Relaxed structures: F-43m InP(110) on P42/nmc ZrO2(100)

3 cells of InP(110) on 4 of ZrO2(100), with [1-1-2] along [010]; the film is strained by +2.0% and −0.2% in the plane and −0.5% along its normal. The learned potential PET-MAD placed the film on the substrate, for up to three pairs of terminations. DFT then relaxed up to 6 Å on each side of the interface, with the rest of the substrate held and the rest of the film rigid, and the same atoms of each slab alone.

The interface (33 In, 88 O, 33 P and 44 Zr atoms), relaxed in r2SCAN+rVV10:
198
Lattice="7.1917 0 0 0 10.4024 0 0 0 56" pbc="T T F"
O 1.797 0.977 7.259
O 5.393 0.977 7.259
O 1.797 3.429 7.314
O 5.393 3.429 7.314
O 1.797 6.178 7.259
O 5.393 6.178 7.259
O 1.797 8.63 7.314
O 5.393 8.63 7.314
Zr 0 2.107 7.598
Zr 3.595 2.107 7.598
Zr 0 7.309 7.598
Zr 3.595 7.309 7.598
Zr 1.799 4.759 8.864
Zr 5.394 4.759 8.864
Zr 1.799 9.96 8.864
Zr 5.394 9.96 8.864
O 0.001 0.749 9.118
O 3.597 0.749 9.118
O 0.001 5.95 9.118
O 3.597 5.95 9.118
O 3.594 3.389 9.151
O 7.19 3.389 9.151
O 3.594 8.59 9.151
O 7.19 8.59 9.151
O 1.795 4.185 10.927
O 5.391 4.185 10.927
O 1.795 9.386 10.927
O 5.391 9.386 10.927
O 1.799 1.598 11.082
O 5.394 1.598 11.082
Zr 0.003 2.546 11.085
Zr 3.599 2.546 11.085
O 1.799 6.799 11.082
O 5.394 6.799 11.082
Zr 0.003 7.747 11.085
Zr 3.599 7.747 11.085
Zr 1.798 0 12.77
Zr 5.394 0 12.77
O 0 1.041 12.77
O 3.596 1.041 12.77
O 0 3.642 12.77
O 3.596 3.642 12.77
Zr 1.798 5.201 12.77
Zr 5.394 5.201 12.77
O 0 6.242 12.77
O 3.596 6.242 12.77
O 0 8.843 12.77
O 3.596 8.843 12.77
O 1.798 1.56 14.568
O 5.394 1.56 14.568
Zr 0 2.601 14.568
Zr 3.596 2.601 14.568
O 1.798 4.16 14.568
O 5.394 4.16 14.568
O 1.798 6.761 14.568
O 5.394 6.761 14.568
Zr 0 7.802 14.568
Zr 3.596 7.802 14.568
O 1.798 9.361 14.568
O 5.394 9.361 14.568
Zr 1.798 0 16.365
Zr 5.394 0 16.365
O 0 1.041 16.365
O 3.596 1.041 16.365
O 0 3.642 16.365
O 3.596 3.642 16.365
Zr 1.798 5.201 16.365
Zr 5.394 5.201 16.365
O 0 6.242 16.365
O 3.596 6.242 16.365
O 0 8.843 16.365
O 3.596 8.843 16.365
O 1.798 1.56 18.163
O 5.394 1.56 18.163
Zr 0 2.601 18.163
Zr 3.596 2.601 18.163
O 1.798 4.16 18.163
O 5.394 4.16 18.163
O 1.798 6.761 18.163
O 5.394 6.761 18.163
Zr 0 7.802 18.163
Zr 3.596 7.802 18.163
O 1.798 9.361 18.163
O 5.394 9.361 18.163
Zr 1.798 0 19.961
Zr 5.394 0 19.961
O 0 1.041 19.961
O 3.596 1.041 19.961
O 0 3.642 19.961
O 3.596 3.642 19.961
Zr 1.798 5.201 19.961
Zr 5.394 5.201 19.961
O 0 6.242 19.961
O 3.596 6.242 19.961
O 0 8.843 19.961
O 3.596 8.843 19.961
O 1.809 1.629 21.587
O 1.777 6.828 21.631
Zr 0.01 2.553 21.671
Zr 3.607 2.633 21.742
O 5.339 4.169 21.739
O 5.441 9.336 21.671
O 5.378 1.508 21.806
O 1.891 4.162 21.822
Zr 3.603 7.751 21.765
Zr 7.172 7.834 21.789
O 1.707 9.366 21.825
O 5.425 6.723 21.895
O 0.066 1.052 23.414
O 7.118 3.646 23.437
Zr 5.347 0.018 23.47
O 3.465 1.044 23.475
O 3.819 8.873 23.541
O 3.449 6.195 23.556
O 3.804 3.627 23.68
Zr 1.849 4.973 23.702
Zr 5.432 5.134 23.724
O 0.238 6.234 23.733
Zr 1.771 10.266 23.67
O 6.787 8.862 23.757
O 1.745 8.748 24.916
Zr 7.176 2.413 25.048
O 5.379 6.745 25.017
O 5.383 1.324 25.164
Zr 3.416 2.322 25.239
O 1.766 3.693 25.261
Zr 3.53 7.689 25.284
O 1.727 1.179 25.384
Zr 0.098 7.551 25.387
O 5.84 3.931 25.584
O 1.865 6.532 25.997
O 4.326 9.075 26.355
P 1.052 9.401 27.723
P 6.138 6.351 27.842
P 3.704 2.404 27.863
In 5.762 3.89 27.854
In 3.494 10.183 27.931
In 1.352 6.939 28.274
P 0.02 2.578 29.682
In 0.027 10.367 29.809
In 2.435 3.329 29.868
P 2.712 5.891 30.034
In 5.032 6.998 30.01
P 4.825 9.511 29.986
In 6.12 3.39 31.898
P 1.246 9.504 31.93
P 3.686 2.547 31.963
P 6.166 5.972 32.024
In 1.34 6.92 31.982
In 3.637 10.393 32.028
P 0.107 2.546 34.04
In 2.501 3.436 34.041
P 2.504 6.013 34.04
In 4.898 6.904 34.041
P 4.901 9.481 34.04
In 0.104 10.371 34.041
P 3.703 2.546 36.112
In 6.097 3.436 36.112
P 6.1 6.013 36.112
In 1.303 6.904 36.112
P 1.305 9.481 36.112
In 3.7 10.371 36.112
P 0.107 2.546 38.183
In 2.501 3.436 38.184
P 2.504 6.013 38.183
In 4.898 6.904 38.184
P 4.901 9.481 38.183
In 0.104 10.371 38.184
P 3.703 2.546 40.255
In 6.097 3.436 40.255
P 6.1 6.013 40.255
In 1.303 6.904 40.255
P 1.305 9.481 40.255
In 3.7 10.371 40.255
P 0.107 2.546 42.326
In 2.501 3.436 42.327
P 2.504 6.013 42.326
In 4.898 6.904 42.327
P 4.901 9.481 42.326
In 0.104 10.371 42.327
P 3.679 2.563 44.42
In 6.082 3.451 44.362
P 6.076 6.03 44.42
In 1.287 6.918 44.362
P 1.281 9.498 44.42
In 3.685 10.386 44.362
P 0.101 2.546 46.449
P 2.498 6.014 46.449
P 4.895 9.481 46.449
In 2.485 3.444 46.539
In 4.882 6.912 46.539
In 0.088 10.379 46.539
In 3.361 0.217 48.09
In 5.758 3.684 48.09
In 0.964 7.152 48.09
P 3.561 2.646 48.739
P 5.958 6.113 48.739
P 1.164 9.581 48.739

The strained slab of F-43m InP(110) alone (33 In and 33 P atoms), relaxed in r2SCAN+rVV10:
66
Lattice="7.1917 0 0 0 10.4024 0 0 0 34.56" pbc="T T F"
P 3.536 2.677 6.714
P 5.934 6.145 6.715
P 1.139 9.612 6.714
In 3.341 0.246 7.366
In 5.738 3.714 7.367
In 0.944 7.181 7.367
In 2.477 3.466 8.912
In 4.874 6.933 8.912
In 0.08 10.401 8.912
P 0.083 2.572 9.014
P 2.48 6.04 9.014
P 4.877 9.507 9.014
P 3.656 2.59 11.044
P 6.053 6.058 11.044
P 1.259 9.525 11.044
In 3.665 0.009 11.094
In 6.062 3.477 11.094
In 1.268 6.944 11.094
P 0.085 2.574 13.138
In 2.48 3.464 13.138
P 2.483 6.041 13.138
In 4.877 6.931 13.138
P 4.88 9.509 13.138
In 0.083 10.399 13.138
P 3.681 2.574 15.209
In 6.076 3.464 15.21
P 6.078 6.041 15.209
In 1.281 6.931 15.21
P 1.284 9.509 15.209
In 3.679 10.399 15.21
P 0.085 2.574 17.281
In 2.48 3.464 17.281
P 2.483 6.041 17.281
In 4.877 6.931 17.281
P 4.88 9.509 17.281
In 0.083 10.399 17.281
P 3.681 2.574 19.352
In 6.076 3.464 19.353
P 6.078 6.041 19.352
In 1.281 6.931 19.353
P 1.284 9.509 19.352
In 3.679 10.399 19.353
P 0.085 2.574 21.424
In 2.48 3.464 21.424
P 2.483 6.041 21.424
In 4.877 6.931 21.424
P 4.88 9.509 21.424
In 0.083 10.399 21.424
In 3.663 0.012 23.46
P 3.657 2.591 23.518
In 6.061 3.479 23.46
P 6.054 6.058 23.518
In 1.266 6.947 23.46
P 1.26 9.526 23.518
P 0.08 2.575 25.546
P 2.477 6.042 25.546
P 4.874 9.509 25.546
In 0.067 0.005 25.637
In 2.464 3.472 25.637
In 4.861 6.94 25.637
In 3.34 0.245 27.188
In 5.737 3.712 27.188
In 0.943 7.18 27.188
P 3.54 2.674 27.836
P 5.937 6.141 27.836
P 1.143 9.609 27.836
